Relaxed surfaces of Zr4ON3 (Pm-3m)

Miller indices refer to the conventional cell with roughly a = 4.6 Å. A slab's termination, or an adsorbate's site, needn't be the most stable one. Unless it was free, the lattice is the bulk crystal's, which may come from another functional.

A (100) slab (9 N, 3 O and 12 Zr atoms), relaxed in r2SCAN with the first 8 atoms held:
24
Lattice="4.5823 0 0 0 4.5823 0 0 0 26.4557" pbc="T T F"
O 0 0 12.082
Zr 2.291 0 12.082
Zr 0 2.291 12.082
N 2.291 2.291 12.082
Zr 0 0 14.373
N 2.291 0 14.373
N 0 2.291 14.373
Zr 2.291 2.291 14.373
O 0 0 7.398
N 2.291 2.291 7.377
Zr 2.291 0 7.651
Zr 0 2.291 7.651
Zr 0 0 9.725
N 2.291 0 9.82
N 0 2.291 9.82
Zr 2.291 2.291 9.808
O 0 0 16.659
Zr 2.291 0 16.668
Zr 0 2.291 16.668
N 2.291 2.291 16.664
Zr 2.291 2.291 18.844
Zr 0 0 18.873
N 2.291 0 19.048
N 0 2.291 19.048

A (310) slab (24 N, 8 O and 32 Zr atoms), relaxed in r2SCAN with the first 24 atoms held:
64
Lattice="4.5823 0 0 0 14.4904 0 0 0 25.8678" pbc="T T F"
N 0 4.347 11.123
Zr 2.291 4.347 11.123
O 0 11.592 11.123
Zr 2.291 11.592 11.123
Zr 0 2.174 11.847
N 2.291 2.174 11.847
Zr 0 9.419 11.847
N 2.291 9.419 11.847
N 0 0 12.572
Zr 2.291 0 12.572
O 0 7.245 12.572
Zr 2.291 7.245 12.572
Zr 0 5.072 13.296
N 2.291 5.072 13.296
Zr 0 12.317 13.296
N 2.291 12.317 13.296
O 0 2.898 14.021
Zr 2.291 2.898 14.021
N 0 10.143 14.021
Zr 2.291 10.143 14.021
Zr 0 0.725 14.745
N 2.291 0.725 14.745
Zr 0 7.97 14.745
N 2.291 7.97 14.745
Zr 0 0.504 7.647
N 2.291 0.586 7.553
N 2.291 7.818 7.56
Zr 0 7.93 7.69
O 0 5.776 8.106
N 0 12.979 8.073
Zr 2.291 13.038 8.342
Zr 2.291 5.818 8.41
N 2.291 3.63 8.876
Zr 0 10.977 8.943
N 2.291 10.909 8.954
Zr 0 3.773 9.059
O 0 1.539 9.616
Zr 2.291 1.554 9.56
Zr 2.291 8.814 9.572
N 0 8.73 9.662
Zr 0 6.513 10.372
N 2.291 6.589 10.431
Zr 0 13.798 10.371
N 2.291 13.781 10.412
N 0 5.732 15.425
Zr 2.291 5.773 15.445
O 0 12.983 15.449
Zr 2.291 13.028 15.43
N 2.291 3.584 16.235
Zr 0 3.521 16.304
Zr 0 10.777 16.276
N 2.291 10.825 16.278
Zr 2.291 1.34 16.835
Zr 2.291 8.566 16.803
N 0 1.469 16.996
O 0 8.704 16.954
Zr 0 6.52 17.445
Zr 0 13.812 17.498
N 2.291 13.796 17.719
N 2.291 6.58 17.766
Zr 2.291 4.528 18.167
Zr 2.291 11.781 18.204
O 0 4.496 18.309
N 0 11.734 18.281
